Relaxed structures: Pnnm Pd2B(110) on Fm-3m TaN(100)

3 cells of Pd2B(110) on 7 of TaN(100), with [001] along [011]; the film is strained by +4.0% and −1.1% in the plane and −0.7% along its normal. The learned potential PET-MAD placed the film on the substrate, for up to three pairs of terminations. DFT then relaxed up to 6 Å on each side of the interface, with the rest of the substrate held and the rest of the film rigid, and the same atoms of each slab alone.

The interface (24 B, 42 N, 48 Pd and 42 Ta atoms), relaxed in r2SCAN+rVV10:
156
Lattice="3.1032 0 0 0 21.7221 0 0 0 40.32" pbc="T T F"
N 2.826 3.003 7.126
N 2.826 6.106 7.126
N 2.826 9.209 7.126
N 2.826 12.312 7.126
N 2.826 15.415 7.126
N 2.826 18.518 7.126
N 2.826 21.622 7.126
Ta 1.272 1.448 7.487
Ta 1.272 4.551 7.487
Ta 1.272 7.654 7.487
Ta 1.272 10.757 7.487
Ta 1.272 13.86 7.487
Ta 1.272 16.963 7.487
Ta 1.272 20.067 7.487
Ta 2.865 3.025 9.412
Ta 2.865 6.128 9.412
Ta 2.865 9.231 9.412
Ta 2.865 12.334 9.412
Ta 2.865 15.437 9.412
Ta 2.865 18.54 9.412
Ta 2.865 21.644 9.412
N 1.314 1.476 9.664
N 1.314 4.58 9.664
N 1.314 7.683 9.664
N 1.314 10.786 9.664
N 1.314 13.889 9.664
N 1.314 16.992 9.664
N 1.314 20.095 9.664
N 2.802 3.011 11.667
N 2.802 6.114 11.667
N 2.802 9.217 11.667
N 2.802 12.32 11.667
N 2.802 15.423 11.667
N 2.802 18.526 11.667
N 2.802 21.629 11.667
Ta 1.259 1.462 11.879
Ta 1.259 4.565 11.879
Ta 1.259 7.668 11.879
Ta 1.259 10.771 11.879
Ta 1.259 13.874 11.879
Ta 1.259 16.978 11.879
Ta 1.259 20.081 11.879
Ta 3.081 0.143 13.847
Ta 0.001 3.227 13.847
Ta 3.101 18.761 13.838
Ta 0.002 6.335 13.858
Ta 0.015 9.39 13.866
Ta 3.09 12.596 13.853
Ta 0.008 15.641 13.858
N 1.546 10.992 14.048
N 1.54 1.67 14.096
N 1.54 4.783 14.148
N 1.551 17.185 14.106
N 1.533 20.32 14.085
N 1.551 7.849 14.184
N 1.54 14.112 14.18
N 2.972 18.725 16.043
N 3.033 0.08 16.078
N 2.987 3.096 16.073
N 3.036 9.366 16.151
Ta 1.456 10.889 16.18
N 3.054 12.481 16.187
N 3.025 15.689 16.213
Ta 1.406 1.611 16.338
Ta 1.467 4.545 16.347
N 3.048 6.193 16.269
Ta 1.389 17.258 16.299
Ta 1.459 20.221 16.311
Ta 1.5 7.808 16.42
Ta 1.514 14.093 16.412
N 1.533 10.958 18.212
Ta 0.025 3.037 18.331
Ta 0.005 18.862 18.256
N 1.577 1.43 18.399
N 1.544 4.812 18.402
Ta 3.083 9.227 18.379
Ta 3.095 12.696 18.376
N 1.572 17.139 18.368
N 1.559 20.433 18.403
Ta 3.081 6.417 18.473
Ta 3.102 15.5 18.466
N 1.532 7.82 18.722
N 1.547 14.094 18.723
Ta 0.044 0.067 19.208
Pd 1.565 10.993 20.345
Pd 1.563 17.939 20.432
Pd 1.567 4.133 20.463
B 1.571 0.124 21.102
Pd 0.013 8.8 21.403
Pd 0.016 15.872 21.417
Pd 0.019 1.613 21.47
B 1.567 14.509 21.54
B 1.566 7.403 21.566
Pd 0.018 20.38 21.649
B 0.013 10.954 21.739
Pd 0.015 13.113 21.656
B 0.016 3.77 21.782
Pd 0.014 6.058 21.765
B 0.016 18.202 21.793
Pd 1.568 3.465 23.113
Pd 1.566 10.744 23.086
Pd 1.569 17.905 23.127
Pd 1.571 0.416 23.587
Pd 1.568 7.777 23.678
Pd 1.569 14.929 23.664
Pd 0.018 5.39 24.736
Pd 0.019 19.871 24.699
Pd 0.017 12.647 24.75
B 0.019 0.328 24.983
B 1.57 3.95 25.128
B 0.018 7.589 25.056
B 1.568 11.226 25.106
B 0.018 14.843 25.05
B 1.571 18.46 25.119
Pd 0.019 2.507 25.382
Pd 0.017 9.791 25.381
Pd 0.019 17.02 25.421
Pd 1.57 0.145 26.431
Pd 1.57 7.386 26.431
Pd 1.57 14.626 26.431
Pd 1.568 4.569 27.107
Pd 1.568 11.81 27.107
Pd 1.568 19.05 27.107
Pd 0.019 2.114 28.186
Pd 0.019 9.355 28.186
Pd 0.019 16.596 28.186
B 1.568 0.69 28.47
B 0.016 4.313 28.484
B 1.568 7.93 28.47
B 0.016 11.554 28.484
B 1.568 15.171 28.47
B 0.016 18.795 28.484
Pd 0.017 6.511 28.818
Pd 0.017 13.752 28.818
Pd 0.017 20.993 28.818
Pd 1.567 4.085 29.865
Pd 1.567 11.326 29.865
Pd 1.567 18.566 29.865
Pd 1.571 1.211 30.489
Pd 1.571 8.451 30.489
Pd 1.571 15.692 30.489
Pd 0.018 5.966 31.725
Pd 0.018 13.206 31.725
Pd 0.018 20.447 31.725
B 0.02 0.949 31.904
B 0.02 8.189 31.904
B 0.02 15.43 31.904
B 1.566 4.587 31.982
B 1.566 11.828 31.982
B 1.566 19.069 31.982
Pd 0.015 3.177 32.148
Pd 0.015 10.417 32.148
Pd 0.015 17.658 32.148
Pd 1.57 0.787 33.192
Pd 1.57 8.028 33.192
Pd 1.57 15.269 33.192

The strained slab of Pnnm Pd2B(110) alone (24 B and 48 Pd atoms), relaxed in r2SCAN+rVV10:
72
Lattice="3.1032 0 0 0 21.7221 0 0 0 25.92" pbc="T T F"
Pd 1.354 3.401 6.553
Pd 1.354 10.642 6.553
Pd 1.354 17.883 6.553
Pd 2.905 1.022 7.568
Pd 2.905 8.262 7.568
Pd 2.905 15.503 7.568
B 1.354 6.85 7.771
B 1.354 14.091 7.771
B 1.354 21.331 7.771
B 2.906 3.237 7.861
B 2.906 10.478 7.861
B 2.906 17.718 7.861
Pd 2.906 5.466 8.035
Pd 2.906 12.707 8.035
Pd 2.906 19.948 8.035
Pd 1.354 2.982 9.257
Pd 1.354 10.222 9.257
Pd 1.354 17.463 9.257
Pd 1.354 0.111 9.858
Pd 1.354 7.352 9.858
Pd 1.354 14.593 9.858
Pd 2.905 4.943 10.905
Pd 2.905 12.184 10.905
Pd 2.905 19.424 10.905
B 2.905 7.136 11.234
B 2.905 14.377 11.234
B 2.905 21.617 11.234
B 1.353 3.527 11.264
B 1.353 10.767 11.264
B 1.353 18.008 11.264
Pd 2.905 2.092 11.592
Pd 2.905 9.333 11.592
Pd 2.905 16.573 11.592
Pd 1.354 6.894 12.614
Pd 1.354 14.134 12.614
Pd 1.354 21.375 12.614
Pd 1.352 4.077 13.29
Pd 1.352 11.318 13.29
Pd 1.352 18.558 13.29
Pd 2.906 1.622 14.369
Pd 2.906 8.863 14.369
Pd 2.906 16.104 14.369
B 1.352 0.198 14.652
B 2.903 3.821 14.667
B 1.352 7.438 14.652
B 2.903 11.062 14.667
B 1.352 14.679 14.652
B 2.903 18.303 14.667
Pd 2.904 6.019 15.001
Pd 2.904 13.26 15.001
Pd 2.904 20.501 15.001
Pd 1.351 3.593 16.048
Pd 1.351 10.834 16.048
Pd 1.351 18.075 16.048
Pd 1.354 0.719 16.671
Pd 1.354 7.959 16.671
Pd 1.354 15.2 16.671
Pd 2.905 5.474 17.907
Pd 2.905 12.714 17.907
Pd 2.905 19.955 17.907
B 2.907 0.457 18.087
B 2.907 7.697 18.087
B 2.907 14.938 18.087
B 1.35 4.095 18.165
B 1.35 11.336 18.165
B 1.35 18.577 18.165
Pd 2.902 2.685 18.331
Pd 2.902 9.925 18.331
Pd 2.902 17.166 18.331
Pd 1.354 0.295 19.375
Pd 1.354 7.536 19.375
Pd 1.354 14.777 19.375
